Relaxed structures: amorphous SiO2/HfO2 with an oxide layer of 50% B and 50% Ba

Each slab has the added oxide between SiO2 below and HfO2 above. Learned potentials melted, quenched and relaxed it. DFT then relaxed only its middle, for up to 12 steps.

A slab (B4Ba4Hf24O106Si24), relaxed in r2SCAN:
162
Lattice="10.5 0 0 0 10.5 0 0 0 29" pbc="T T F"
O 5.676 0.878 5.029
O 5.989 3.707 5.161
O 4.788 8.552 5.245
O 7.83 5.786 5.436
O 5.156 6.067 5.792
Si 5.198 10.013 5.848
Si 5.959 2.256 5.911
Si 6.423 5.077 5.937
O -0.001 6.681 5.884
O 2.629 6.923 5.923
Si 4.192 7.309 6.151
O 2.158 2.069 6.306
O 1.403 4.589 6.301
Si 8.938 6.659 6.291
O 8.448 8.192 6.284
O 8.978 0.225 6.519
O 7.445 2.252 6.534
O 3.774 10.405 6.517
Si 1.363 6.176 6.624
O 10.113 2.678 6.827
O 6.44 9.789 6.869
O 4.737 2.256 7.011
Si 1.163 3.161 6.987
Si 3.377 1.341 7.101
Si 8.837 1.728 7.132
Si 8.029 9.513 7.077
O 6.666 4.734 7.531
O 4.245 7.67 7.749
O 8.926 6.031 7.802
O 1.363 6.406 8.252
O 6.693 7.176 8.372
O 1.645 3.34 8.543
Si 7.486 5.762 8.485
O 2.813 1.052 8.598
O 8.643 1.626 8.739
O 8.263 9.516 8.687
Si 5.213 7.354 8.989
Si 2.496 2.368 9.511
O 4.794 5.882 9.626
Si 8.655 0.29 9.658
O 3.888 3.176 9.799
Si 1.526 6.313 9.834
O 5.156 8.571 10.038
O 7.565 5.515 10.108
O 2.288 7.685 10.204
O 10.114 0.151 10.367
Si 3.996 4.688 10.399
O 2.46 5.156 10.502
O 0.129 6.092 10.602
O 7.497 0.507 10.752
O 1.603 1.943 10.785
O 2.056 9.96 11.249
Si 0.892 0.571 11.296
Si 5.26 8.472 11.638
Si 7.431 6.022 11.677
Si 2.241 8.421 11.651
O 4.577 4.494 11.891
O 6.284 7.222 11.963
Si 6.732 0.742 12.143
O 6.009 2.192 12.238
Si 10.432 6.413 12.207
O 8.8 6.69 12.233
O 3.773 8.138 12.278
O 5.761 9.893 12.282
O 0.978 7.713 12.405
O 7.037 4.702 12.55
O 0.424 0.681 12.836
Si 5.716 3.723 12.838
O 7.822 0.664 13.329
O 0.364 5.391 13.331
B 0.663 10.214 13.83
O 1.807 9.567 14.022
Ba 2.887 5.523 14.093
O 5.148 3.781 14.304
O 9.973 9.908 14.528
Si 8.635 0.371 14.678
Ba 5.965 8.561 14.949
O 1.724 3.507 15.31
O 9.058 1.725 15.457
B 1.582 2.265 15.455
O 4.306 0.024 15.629
O 1.463 1.031 15.641
Ba 9.519 4.91 15.704
O 3.574 7.712 15.664
O 7.816 9.966 15.692
O 8.559 7.221 15.82
Hf 2.697 9.592 15.924
O 0.803 8.501 16.586
Hf 9.323 8.762 16.564
B 9.312 1.627 16.852
Ba 4.66 2.527 16.883
O 9.39 2.844 17.411
O 5.862 8.294 17.445
O 9.459 0.431 17.521
O 5.213 5.361 17.51
Hf 4.264 7.066 17.555
O 2.473 1.3 18.072
O 2.359 6.442 18.078
O 2.93 9.171 18.071
O 2.101 3.602 18.401
O 9.604 5.276 18.359
O 6.139 0.215 18.647
B 1.696 2.312 18.586
Hf 1.224 8.149 18.577
O 9.605 8.405 18.594
O 6.217 3.262 18.863
O 0.567 1.905 19.323
Hf 9.549 3.409 19.356
Hf 6.136 8.724 19.362
Hf 5.978 5.241 19.477
O 7.34 6.965 19.536
O 4.782 7.054 19.494
Hf 9.521 0.091 19.636
Hf 2.993 0.213 19.729
Hf 2.315 5.205 19.691
O 8.404 1.759 19.851
Hf 9.25 6.433 19.875
Hf 6.202 1.609 19.952
O 0.814 6.856 20.039
O 0.968 9.744 20.035
O 4.218 1.682 20.1
O 4.2 4.56 20.236
O 0.634 4.293 20.338
O 8.024 4.555 20.264
O 4.416 9.461 20.3
O 7.907 9.557 20.267
O 2.591 0.365 21.871
O 6.091 0.369 21.872
O 9.583 0.37 21.872
O 2.592 5.615 21.87
O 6.089 5.618 21.87
O 9.583 5.619 21.871
O 2.596 3.089 22.062
O 6.096 3.092 22.068
O 9.595 3.094 22.068
O 2.596 8.34 22.064
O 6.096 8.342 22.068
O 9.594 8.344 22.068
Hf 0.846 4.206 22.354
Hf 4.345 4.207 22.355
Hf 7.844 4.209 22.357
Hf 0.846 9.456 22.355
Hf 4.347 9.456 22.356
Hf 7.844 9.459 22.359
Hf 2.596 1.62 23.455
Hf 6.095 1.621 23.457
Hf 9.594 1.623 23.457
Hf 2.596 6.869 23.453
Hf 6.096 6.869 23.456
Hf 9.594 6.872 23.456
O 0.842 0.327 23.825
O 4.346 0.327 23.827
O 7.841 0.33 23.832
O 0.842 5.577 23.823
O 4.345 5.576 23.826
O 7.84 5.579 23.829
O 0.848 2.768 23.881
O 4.343 2.768 23.882
O 7.846 2.771 23.883
O 0.848 8.017 23.88
O 4.345 8.018 23.882
O 7.847 8.021 23.884

A slab (B4Ba4Hf24O106Si24), relaxed in r2SCAN:
162
Lattice="10.5 0 0 0 10.5 0 0 0 29" pbc="T T F"
O 1.223 1.496 5.234
O 0.797 4.043 5.226
O 8.543 4.627 5.202
O 10.306 6.548 5.224
O 3.434 2.932 5.518
O 5.775 4.204 5.463
O 0.224 9.252 5.562
Si 10.056 5 5.707
Si 1.808 2.898 5.842
Si 1.114 0.074 6.015
Si 7.151 4.893 6.026
O 6.842 6.506 6.058
O 2.092 7.518 6.054
Si 0.482 7.724 6.106
O 2.669 10.062 6.068
Si 4.738 3.371 6.42
O 4.549 8.046 6.364
Si 3.081 8.616 6.702
Si 5.918 7.465 6.995
O 5.706 2.26 7.191
O 10.038 4.964 7.338
O 0.391 0.531 7.383
O 1.788 3.089 7.48
O 7.397 4.171 7.473
O 6.677 8.809 7.477
O 8.363 1.619 7.568
O 4.088 4.281 7.617
O 0.072 7.45 7.682
Si 7.131 2.637 7.958
Si 9.507 0.617 8.19
O 1.87 5.605 8.342
O 5.611 6.534 8.288
O 2.691 8.867 8.267
O 8.942 9.605 8.295
Si 2.647 4.184 8.352
Si 0.286 5.98 8.362
Si 7.537 9.067 8.823
O 6.993 2.642 9.554
O 6.739 10.23 9.624
O 10.039 1.015 9.662
O 7.479 7.725 9.711
O 10.167 5.867 9.838
Si 6.262 6.634 9.755
Si 2.907 9.042 9.841
O 2.802 3.822 9.923
O 4.139 10.009 10.076
O 6.991 5.306 10.282
O 9.871 3.357 10.648
O 4.972 6.946 10.7
Si 5.596 10.278 10.795
O 1.926 8.515 10.884
Si 9.785 1.784 11.042
Si 6.944 2.207 11.109
Si 10.16 4.867 11.115
O 5.627 1.311 11.339
O 8.294 1.412 11.535
Si 2.591 4.145 11.51
O 1.147 4.91 11.78
Si 7.328 5.026 11.848
O 5.879 9.239 11.922
O 6.924 3.485 12.101
O 3.751 5.104 12.117
O 8.927 5.311 12.095
O 0.339 1.409 12.192
O 2.611 2.7 12.231
Si 4.763 6.394 12.241
O 6.29 5.917 12.71
Si 1.628 1.737 13.122
O 4.32 7.463 13.317
Ba 0.643 8.261 13.384
O 2.293 0.304 13.531
O 8.131 8.492 13.503
Hf 6.102 8.869 13.883
B 8.499 9.66 14.164
O 1.331 2.593 14.468
O 9.756 9.956 14.52
O 4.719 10.262 14.548
O 7.369 10.392 14.566
Si 3.19 0.097 14.943
B 2.348 2.741 15.423
O 3.234 1.652 15.542
O 0.776 6.729 15.492
O 6.063 7.737 15.514
Ba 3.607 6.562 15.741
Ba 6.107 1.65 15.936
O 2.567 9.491 15.906
O 2.534 3.872 16.114
O 6.137 5.631 16.564
B 6.502 6.934 16.552
B 0.756 6.698 16.811
Ba 9.466 9.422 17.12
O 7.144 7.679 17.575
O 1.157 7.795 17.605
O 0.46 5.621 17.691
O 7.288 0.157 17.81
O 7.761 2.888 17.776
O 0.98 0.197 17.937
O 4.416 2.92 17.913
O 4.236 8.092 17.904
O 4.316 0.143 17.97
O 0.708 3.005 18.066
O 4.089 5.403 18.088
Hf 2.585 3.944 18.241
Hf 2.539 9.44 18.17
Hf 6.03 4.276 18.33
O 7.866 5.306 18.315
Hf 9.456 4.028 18.423
Hf 5.87 9.307 18.395
O 9.456 7.832 19.341
Hf 0.706 1.422 19.494
Hf 7.754 1.416 19.459
Hf 4.323 1.532 19.52
Hf 0.7 6.805 19.542
Hf 4.138 6.795 19.55
Hf 7.771 6.824 19.558
O 2.574 2.583 19.696
O 6.086 2.654 19.733
O 2.43 7.963 19.732
O 9.403 2.647 19.804
O 5.986 7.925 19.849
O 2.553 0.096 19.944
O 9.455 0.19 19.894
O 2.333 5.354 19.875
O 5.973 0.094 20
O 9.672 5.333 20.018
O 5.896 5.403 19.965
O 0.725 1.261 21.631
O 4.232 1.258 21.626
O 7.737 1.258 21.626
O 0.735 6.513 21.64
O 4.241 6.513 21.631
O 7.736 6.511 21.635
O 0.733 3.987 21.829
O 4.236 3.984 21.817
O 7.735 3.983 21.826
O 0.731 9.233 21.832
O 4.231 9.232 21.825
O 7.735 9.23 21.827
Hf 2.486 5.103 22.116
Hf 5.986 5.102 22.114
Hf 9.483 5.103 22.122
Hf 2.481 10.35 22.114
Hf 5.984 10.346 22.109
Hf 9.481 10.35 22.115
Hf 0.731 2.515 23.216
Hf 4.234 2.515 23.208
Hf 7.732 2.51 23.212
Hf 0.733 7.766 23.225
Hf 4.234 7.764 23.218
Hf 7.733 7.763 23.222
O 2.481 1.223 23.582
O 5.984 1.219 23.578
O 9.479 1.22 23.589
O 2.486 3.663 23.638
O 5.98 3.66 23.638
O 9.481 3.662 23.646
O 2.492 6.471 23.59
O 5.984 6.468 23.591
O 9.482 6.47 23.597
O 2.483 8.914 23.646
O 5.983 8.912 23.642
O 9.481 8.914 23.65

A slab (B4Ba4Hf24O106Si24), relaxed in r2SCAN:
162
Lattice="10.5 0 0 0 10.5 0 0 0 29" pbc="T T F"
O 5.078 5.465 5.21
O 4.267 8.167 5.157
O 4.216 2.88 5.285
O 3.462 0.288 5.4
O 9.48 2.924 5.597
O 6.843 3.628 5.649
O 1.594 2.156 5.679
Si 5.203 6.975 5.836
O 1.657 8.867 5.796
Si 5.261 3.991 5.91
O 6.788 7.422 5.939
Si 3.259 9.254 5.907
O 10.28 0.239 6.032
Si 3.172 1.799 5.956
O 8.656 5.58 6.12
Si 0.085 1.847 6.228
Si 8.335 3.964 6.224
O 9.494 8.159 6.168
Si 0.212 9.227 6.519
Si 8.275 7.118 6.6
O 4.516 6.729 7.276
O 4.916 3.97 7.523
O 3.715 9.208 7.478
O 3.427 1.845 7.567
O 0.013 2.103 7.83
O 8.313 3.641 7.804
O 0.502 9.185 8.138
O 8.092 7.309 8.22
Si 3.869 7.798 8.275
Si 4.4 2.756 8.496
Si 9.313 2.744 8.698
O 2.362 7.375 8.703
O 5.733 1.923 8.891
O 10.284 6.805 9.145
Si 0.936 7.951 9.139
O 8.382 1.578 9.342
O 4.799 7.718 9.56
O 10.058 3.758 9.731
Si 8.769 7.133 9.659
O 3.603 3.241 9.81
Si 6.901 1.719 10.012
O 8.067 5.977 10.556
O 8.74 8.478 10.631
O 6.407 0.366 10.711
O 1.089 8.145 10.759
O 3.079 1.046 11.231
Si 3.009 2.661 11.187
O 7.139 2.847 11.165
Si 0.208 4.064 11.17
Si 4.589 7.506 11.171
O 1.481 3.093 11.415
O 3.216 6.502 11.443
O 3.52 8.877 11.421
O 0.72 5.576 11.502
O 5.607 6.197 11.637
Si 1.684 6.904 11.661
O 5.863 8.478 11.715
Si 7.175 6.107 11.941
Si 6.124 10.002 12.018
O 9.599 3.578 12.243
Si 3.343 10.248 12.174
Si 8.588 8.672 12.253
O 3.911 3.264 12.421
Si 7.984 3.298 12.499
O 7.994 7.264 12.823
O 7.581 9.88 12.783
O 4.833 0.061 12.889
O 7.372 4.777 12.868
O 9.979 9.156 12.94
O 2.021 10.1 13.136
O 1.45 7.446 13.223
Si 0.95 8.966 13.592
B 3.955 2.739 13.65
O 7.94 2.375 13.777
O 2.924 2.109 14.377
O 5.043 2.479 14.465
Ba 10.449 2.058 14.775
B 4.071 1.658 15.129
O 0.868 9.143 15.2
Ba 6.985 3.934 15.621
Ba 1.385 5.896 15.601
Ba 7.028 9.71 15.563
O 4.253 0.699 15.978
O 9.712 4.214 15.974
O 4.047 4.733 15.965
O 4.178 7.198 16.049
O 9.415 8 16.049
O 9.14 0.449 16.067
B 10.404 8.936 16.198
B 4.534 5.934 16.383
O 5.408 5.808 17.512
O 0.173 9.317 17.521
O 0.113 2.352 17.746
O 5.392 9.454 17.737
O 2.835 2.434 17.849
O 5.366 2.505 17.758
O 8.06 2.503 17.801
O 8.085 5.9 17.828
O 0.145 6.015 17.804
O 2.873 9.45 17.884
Hf 9.311 0.75 18.028
Hf 9.495 4.164 17.963
O 2.839 5.954 17.963
O 8.094 9.387 17.987
Hf 4.139 0.708 18.087
Hf 4.09 7.82 18.095
Hf 4.066 4.09 18.163
Hf 9.308 7.597 18.167
Hf 1.446 2.376 19.342
Hf 6.735 2.47 19.36
Hf 6.753 5.89 19.367
Hf 1.456 5.955 19.414
Hf 1.488 9.428 19.373
Hf 6.684 9.442 19.396
O 0.314 0.575 19.49
O 0.378 4.166 19.5
O 5.57 7.614 19.472
O 5.564 0.705 19.55
O 5.544 4.242 19.573
O 0.298 7.75 19.587
O 2.853 0.689 19.797
O 8.067 0.739 19.784
O 2.854 4.145 19.827
O 8.099 4.184 19.8
O 8.072 7.614 19.838
O 2.852 7.716 19.82
O 1.696 2.43 21.488
O 6.943 2.431 21.489
O 1.695 5.931 21.486
O 6.946 5.927 21.486
O 1.696 9.432 21.487
O 6.945 9.429 21.487
O 4.223 2.434 21.687
O 9.473 2.426 21.688
O 4.224 5.932 21.685
O 9.474 5.929 21.684
O 4.223 9.432 21.688
O 9.475 9.428 21.687
Hf 3.113 0.682 21.971
Hf 8.362 0.677 21.973
Hf 3.112 4.183 21.972
Hf 8.363 4.178 21.971
Hf 3.113 7.681 21.972
Hf 8.364 7.68 21.971
Hf 0.449 2.426 23.074
Hf 5.698 2.431 23.075
Hf 0.448 5.927 23.073
Hf 5.701 5.93 23.073
Hf 0.451 9.427 23.074
Hf 5.698 9.43 23.074
O 1.747 0.679 23.445
O 6.993 0.679 23.443
O 1.747 4.181 23.445
O 6.997 4.182 23.446
O 1.747 7.679 23.445
O 6.995 7.682 23.443
O 4.553 0.683 23.5
O 9.805 0.676 23.499
O 4.556 4.184 23.498
O 9.806 4.178 23.496
O 4.555 7.68 23.498
O 9.805 7.678 23.498

A slab (B4Ba4Hf24O106Si24), relaxed in r2SCAN:
162
Lattice="10.5 0 0 0 10.5 0 0 0 29" pbc="T T F"
O 6.141 0.869 5.095
O 4.824 8.987 5.216
O 6.362 3.542 5.322
O 5.346 5.989 5.274
O 8.602 1.873 5.382
O 3.577 0.885 5.716
Si 7.016 2.098 5.722
Si 4.957 0.007 5.823
O 10.083 3.88 5.845
O 0.947 1.643 5.856
O 1.465 5.712 5.95
O 9.335 6.486 5.906
Si 5.143 7.518 5.883
Si 9.977 2.309 6.191
Si 5.979 4.816 6.252
Si 10.425 5.354 6.402
O 6.708 7.78 6.364
Si 2.174 0.802 6.536
O 1.809 9.721 6.508
O 3.753 7.246 6.747
Si 7.979 6.825 6.782
O 7.331 5.355 6.971
Si 2.366 6.455 7.101
O 6.782 2.084 7.335
O 5.356 10.391 7.421
O 5.014 4.557 7.532
O 1.222 7.476 7.646
O 9.706 1.882 7.738
Si 1.21 9.049 7.856
O 10.347 5.186 8.017
O 2.41 1.189 8.132
O 8.545 7.534 8.101
O 10.334 9.829 8.131
Si 6.513 0.741 8.192
O 2.702 5.34 8.228
O 7.905 10.429 8.211
Si 9.359 0.531 8.572
Si 4.13 4.897 8.849
O 2.125 9.4 9.136
Si 2.521 0.402 9.532
Si 10.157 4.939 9.62
O 6.158 1.26 9.653
Si 8.716 7.333 9.707
O 4.066 3.578 9.818
O 4.546 6.11 9.827
O 10.253 3.37 9.963
O 8.742 5.711 9.974
O 9.477 0.92 10.149
O 10.15 7.917 10.24
O 3.913 0.231 10.302
O 1.511 1.242 10.453
O 7.512 8.098 10.484
O 0.72 5.609 10.648
Si 0.088 1.981 10.709
O 2.358 7.504 10.696
Si 5.312 0.739 10.909
Si 3.854 7.046 10.968
O 4.914 8.234 11.063
Si 0.817 7.169 11.164
Si 4.137 3.328 11.427
Si 6.404 8.581 11.555
O 6.248 10.197 11.715
O 4.935 1.973 11.873
O 2.658 3.344 12.05
O 5.071 4.442 12.152
O 0.155 2.192 12.312
O 3.781 6.383 12.479
O 0.636 7.508 12.706
B 4.511 5.347 13.002
O 6.691 7.873 12.968
Si 1.576 2.653 13.125
O 2.211 1.319 13.739
Ba 0.077 10.221 14.003
O 8.227 0.969 14.215
O 1.148 3.771 14.155
O 4.53 5.17 14.34
B 7.099 8.087 14.272
Ba 1.75 6.129 14.604
O 7.867 9.175 14.566
B 7.557 0.037 14.887
Ba 4.328 1.759 15.154
O 6.753 7.151 15.18
Ba 8.985 2.897 15.678
O 6.626 0.283 15.88
Hf 5.302 6.107 15.938
O 4.021 7.736 15.941
O 10.304 0.754 16.322
O 3.554 10.057 16.417
O 0.442 4.488 16.569
B 4.28 8.916 16.594
O 3.088 4.715 16.656
O 6.564 4.713 16.653
O 2.265 2.211 17.165
Si 1.8 3.756 17.15
O 5.312 8.961 17.557
O 8.196 1.544 17.898
O 8.447 9.426 17.906
Hf 6.713 0.063 17.981
O 5.026 1.347 17.956
O 8.628 6.701 18.036
O 5.103 6.389 18.077
O 1.501 6.973 18.066
Hf 9.983 0.214 18.154
Hf 3.03 0.529 18.239
Hf 10.387 5.636 18.346
O 1.373 9.947 18.258
Hf 7.098 5.319 18.478
O 8.957 4.207 18.582
Hf 3.205 5.572 18.588
O 1.538 4.317 18.713
O 4.11 4.129 19.371
O 3.441 9.25 19.409
Hf 5.078 8.038 19.536
Hf 8.415 2.554 19.637
O 6.703 3.8 19.64
Hf 8.478 8.117 19.569
Hf 1.539 8.326 19.611
Hf 5.054 2.495 19.689
O 6.687 9.216 19.663
O 10.065 1.433 19.846
O 10.175 9.133 19.788
O 6.786 1.286 20.044
O 3.37 1.378 20.029
O 6.815 6.682 20.03
O 10.307 6.578 20.091
O 3.274 6.848 20.107
O 1.528 2.601 21.731
O 5.022 2.603 21.73
O 8.53 2.6 21.728
O 1.527 7.85 21.726
O 5.022 7.853 21.726
O 8.53 7.851 21.724
O 1.531 0.074 21.921
O 5.03 0.078 21.92
O 8.531 0.076 21.922
O 1.532 5.323 21.922
O 5.029 5.327 21.921
O 8.532 5.325 21.916
Hf 3.279 1.195 22.214
Hf 6.781 1.193 22.212
Hf 10.282 1.192 22.214
Hf 3.28 6.444 22.213
Hf 6.782 6.442 22.207
Hf 10.282 6.442 22.209
Hf 1.531 3.857 23.315
Hf 5.03 3.86 23.313
Hf 8.532 3.859 23.309
Hf 1.53 9.106 23.311
Hf 5.029 9.109 23.311
Hf 8.531 9.105 23.309
O 3.279 2.567 23.686
O 6.779 2.568 23.68
O 10.281 2.565 23.684
O 3.283 5.01 23.742
O 6.783 5.008 23.736
O 10.279 5.008 23.738
O 3.278 7.817 23.682
O 6.78 7.816 23.675
O 10.28 7.814 23.679
O 3.281 10.259 23.74
O 6.78 10.257 23.739
O 10.281 10.255 23.741

A slab (B4Ba4Hf24O106Si24), relaxed in r2SCAN:
162
Lattice="10.5 0 0 0 10.5 0 0 0 29" pbc="T T F"
O 1.266 4.502 5.189
O 0.423 7.21 5.298
O 9.204 5.132 5.366
O 2.024 1.841 5.514
O 6.231 4.824 5.554
O 7.524 7.031 5.623
O 1.295 9.807 5.582
O 9.134 9.117 5.737
O 6.347 9.361 5.704
Si 0.225 5.643 5.753
O 3.734 3.728 5.898
Si 2.143 3.384 6.018
Si 7.704 5.474 5.96
Si 0.193 8.676 6.022
O 3.873 10.435 6.106
Si 2.305 0.413 6.248
Si 7.675 8.526 6.184
Si 4.957 4.532 6.582
Si 5.14 9.681 6.779
O 4.251 5.845 7.221
O 0.579 5.734 7.347
O 7.866 5.01 7.509
O 4.654 8.32 7.518
O 1.551 3.405 7.56
O 0.396 8.59 7.614
O 2.048 0.667 7.832
O 5.615 3.677 7.799
O 7.579 8.41 7.81
O 5.914 10.472 7.981
O 7.849 2.363 8.248
Si 7.139 3.821 8.328
Si 4.088 7.032 8.308
Si 1.022 4.642 8.472
O 2.556 7.418 8.659
Si 7.001 9.549 8.804
Si 1.189 8.236 8.962
O 8.258 10.487 9.207
Si 2.333 0.365 9.376
O 10.189 4.671 9.409
O 4.804 6.632 9.647
Si 7.933 1.504 9.683
O 2.191 4.467 9.656
O 3.784 10.181 9.656
O 1.368 9.608 9.841
O 7.015 4.483 9.857
O 0.276 7.261 9.889
O 1.995 1.725 10.148
O 6.428 1.613 10.201
O 6.256 9.163 10.189
O 4.249 2.878 10.416
Si 9.958 5.944 10.398
O 8.387 6.36 10.45
Si 2.683 3.185 10.568
B 7.21 5.641 10.566
Si 4.827 9.704 10.812
O 8.872 1.878 10.941
Si 5.357 2.079 11.316
Si 4.734 6.691 11.281
O 6.33 6.229 11.479
O 4.438 8.343 11.624
O 4.866 0.493 11.79
O 10.413 5.557 11.879
O 2.317 3.329 12.138
O 3.703 5.89 12.103
Si 9.338 1.19 12.377
O 9.3 10.091 12.362
O 0.384 1.643 12.501
O 5.8 2.808 12.61
Ba 1.42 9.492 12.812
Ba 7.615 8.27 12.927
B 10.304 6.333 13.04
Si 1.61 2.371 13.265
O 0.747 7.181 13.415
O 8.583 1.762 13.707
O 9.097 6.168 13.744
O 2.446 1.162 13.976
Ba 2.807 5.496 14.421
O 5.767 9.294 14.38
O 1.254 3.364 14.466
Ba 5.364 1.404 14.563
O 5.755 7.087 15.223
Si 8.96 2.043 15.298
B 5.431 8.463 15.335
O 8.86 3.643 15.571
Hf 9.176 5.583 15.639
O 10.361 1.375 15.733
O 3.679 2.741 15.907
O 0.574 5.586 15.947
Hf 1.748 2.119 16.076
O 7.742 1.424 16.188
O 2.518 7.413 16.229
B 6.043 6.382 16.389
O 9.398 7.616 16.364
O 4.815 8.858 16.548
O 7.33 6.051 16.685
Hf 0.775 7.189 17.143
O 2.632 0.723 17.291
O 5.082 6.152 17.326
O 5.548 0.836 17.573
O 5.785 3.502 17.562
O 2.027 3.174 17.778
Si 5.478 9.735 17.828
Hf 4.067 2.403 17.875
Hf 7.245 2.202 18.008
Hf 3.543 7.53 18.037
O 6.902 9.027 17.971
Hf 8.271 7.574 18.128
O 9.649 5.854 18.222
O 9.248 2.407 18.332
O 1.942 6.093 18.457
O 1.825 8.629 18.463
O 9.572 8.94 18.732
O 4.322 9.287 18.881
Hf 2.432 10.437 19.143
Hf 9.37 0.316 19.232
Hf 5.753 5.095 19.152
O 4.107 3.875 19.36
Hf 9.289 4.242 19.359
Hf 2.181 4.398 19.373
O 7.34 3.79 19.468
O 0.683 0.908 19.638
O 7.526 0.986 19.608
O 3.793 1.331 19.637
O 7.339 6.511 19.576
O 4.243 6.533 19.681
O 0.504 3.762 20.07
O 2.282 0.003 21.303
O 5.788 0 21.309
O 9.279 0.003 21.307
O 5.791 5.249 21.307
O 2.287 5.257 21.303
O 9.287 5.252 21.304
O 2.287 2.527 21.505
O 5.788 2.524 21.512
O 9.285 2.528 21.507
O 2.285 7.78 21.489
O 5.784 7.774 21.497
O 9.282 7.777 21.493
Hf 0.534 1.413 21.793
Hf 4.035 1.413 21.799
Hf 7.536 1.41 21.8
Hf 0.534 6.662 21.781
Hf 4.033 6.66 21.787
Hf 7.534 6.658 21.787
Hf 2.288 3.999 22.889
Hf 5.789 3.995 22.894
Hf 9.289 3.998 22.891
Hf 2.283 9.243 22.883
Hf 5.785 9.241 22.887
Hf 9.283 9.242 22.886
O 0.53 0.032 23.258
O 4.03 0.031 23.261
O 7.533 0.03 23.267
O 0.538 2.847 23.32
O 4.037 2.847 23.326
O 7.539 2.845 23.328
O 0.536 5.288 23.255
O 4.035 5.287 23.259
O 7.539 5.286 23.262
O 0.535 8.092 23.309
O 4.032 8.091 23.313
O 7.534 8.089 23.314

A slab (B4Ba4Hf24O106Si24), relaxed in r2SCAN:
162
Lattice="10.5 0 0 0 10.5 0 0 0 29" pbc="T T F"
O 4.432 2.27 5.078
O 1.666 3.479 5.195
O 6.175 0.134 5.363
O 9.395 3.806 5.422
O 7.003 2.709 5.496
O 8.606 9.774 5.747
Si 5.783 1.675 5.805
Si 3.135 2.977 5.811
O 7.207 5.324 6.038
O 6.801 7.912 6.02
Si 0.353 3.848 6.146
Si 7.929 3.869 6.148
O 0.163 8.031 6.07
Si 7.053 9.508 6.189
O 0.58 0.2 6.303
O 3.737 4.37 6.376
O 2.503 6.864 6.522
Si 10.016 9.482 6.486
O 2.725 1.775 6.816
O 0.433 5.36 6.763
Si 6.63 6.561 6.925
Si 0.928 6.899 6.976
Si 3.577 5.791 7.122
O 5.041 6.431 7.213
Si 1.262 1.297 7.306
O 0.365 2.667 7.293
O 5.627 1.62 7.439
O 8.175 3.65 7.735
O 6.676 9.743 7.762
O 9.646 9.429 8.054
O 7.392 6.573 8.369
Si 6.426 0.661 8.497
O 0.65 7.372 8.531
O 2.892 5.455 8.553
O 1.536 0.612 8.735
O 7.923 1.244 8.76
Si 8.079 2.818 9.083
Si 10.251 8.503 9.248
O 5.477 0.393 9.742
O 6.592 3.128 9.653
Si 7.832 6.669 9.948
Si 2.562 5.918 10.107
O 8.999 7.85 10.087
O 9.217 3.077 10.187
Si 1.474 0.316 10.323
O 0.62 9.392 10.338
O 3.893 6.84 10.443
O 8.42 5.375 10.69
O 3.027 0.391 10.819
O 1.337 6.691 10.75
O 6.516 7.107 10.816
O 2.438 4.486 10.978
O 5.213 4.747 10.988
Si 4.607 0.643 11.055
Si 6.046 3.418 11.123
Si 5.167 6.33 11.264
O 0.683 1.239 11.382
O 5.094 2.147 11.61
Si 8.981 3.968 11.567
O 7.338 3.6 12.114
O 10.359 4.872 12.138
O 5.123 10.067 12.122
Si 1.499 4.639 12.296
Ba 10.47 7.645 12.552
O 9.428 2.682 12.731
Si 0.371 1.934 12.839
O 4.843 6.39 12.849
O 1.523 3.147 13.054
O 2.158 5.881 13.253
O 3.378 8.448 13.375
Si 3.5 6.828 13.633
Si 4.696 9.467 13.611
Ba 6.816 1.393 13.792
O 0.466 0.885 14.066
O 6.075 8.777 14.087
O 8.701 6.914 14.393
O 4.382 0.276 14.466
O 8.454 10.269 14.755
O 5.426 4.127 15.239
O 3.749 6.701 15.207
Hf 7.744 8.38 15.184
Ba 2.623 1.759 15.351
Ba 8.819 4.602 15.795
O 2.409 4.239 15.9
Hf 9.886 0.313 16.039
O 10.109 2.268 16.32
O 6.734 2.366 16.281
B 5.734 3.286 16.26
Hf 4.167 5.304 16.46
O 9.431 8.744 16.622
O 6.646 7.781 16.682
O 1.285 10.387 16.891
B 1.799 4.648 17.04
O 5.019 3.473 17.452
O 0.571 4.435 17.585
O 2.618 5.431 17.825
O 8.848 0.763 17.898
B 1.849 0.478 17.979
O 5.059 6.077 18.109
O 8.456 6.135 18.1
O 4.863 0.87 18.242
O 1.645 1.747 18.319
O 8.295 3.403 18.311
Hf 10.196 2.513 18.431
O 1.156 7.411 18.414
Hf 9.635 7.772 18.363
Hf 6.52 2.223 18.462
Hf 6.252 7.701 18.562
B 4.289 10.242 18.636
O 2.786 10.156 18.769
O 4.841 9.043 18.922
O 7.929 8.695 19.121
Hf 1.391 5.303 19.619
Hf 8.377 4.952 19.723
O 10.417 9.252 19.676
O 6.343 3.775 19.793
Hf 4.772 4.968 19.807
Hf 1.786 8.579 19.819
Hf 8.647 10.488 19.77
O 10.245 4.032 19.868
O 3.012 4.14 20.002
O 6.965 1.132 20.051
O 10.004 1.416 20.178
O 6.586 6.398 20.179
O 10.054 6.517 20.192
O 2.896 6.869 20.242
O 1.373 0.072 21.83
O 4.875 0.076 21.83
O 8.381 0.072 21.831
O 1.372 5.322 21.831
O 4.871 5.325 21.829
O 8.381 5.323 21.831
O 1.373 2.6 22.026
O 4.87 2.603 22.023
O 8.37 2.6 22.028
O 1.369 7.85 22.03
O 8.367 7.849 22.029
O 4.869 7.852 22.027
Hf 3.121 1.489 22.314
Hf 6.619 1.49 22.315
Hf 10.122 1.487 22.314
Hf 3.119 6.739 22.316
Hf 6.618 6.739 22.317
Hf 10.119 6.737 22.317
Hf 1.373 4.074 23.415
Hf 4.87 4.074 23.414
Hf 8.374 4.074 23.415
Hf 1.37 9.325 23.416
Hf 4.87 9.325 23.415
Hf 8.371 9.323 23.416
O 3.12 0.119 23.787
O 6.622 0.119 23.785
O 10.122 0.117 23.788
O 3.122 2.928 23.84
O 6.619 2.929 23.839
O 10.122 2.928 23.838
O 3.12 5.37 23.788
O 6.622 5.368 23.786
O 10.123 5.368 23.79
O 3.121 8.179 23.841
O 6.616 8.178 23.843
O 10.118 8.177 23.84
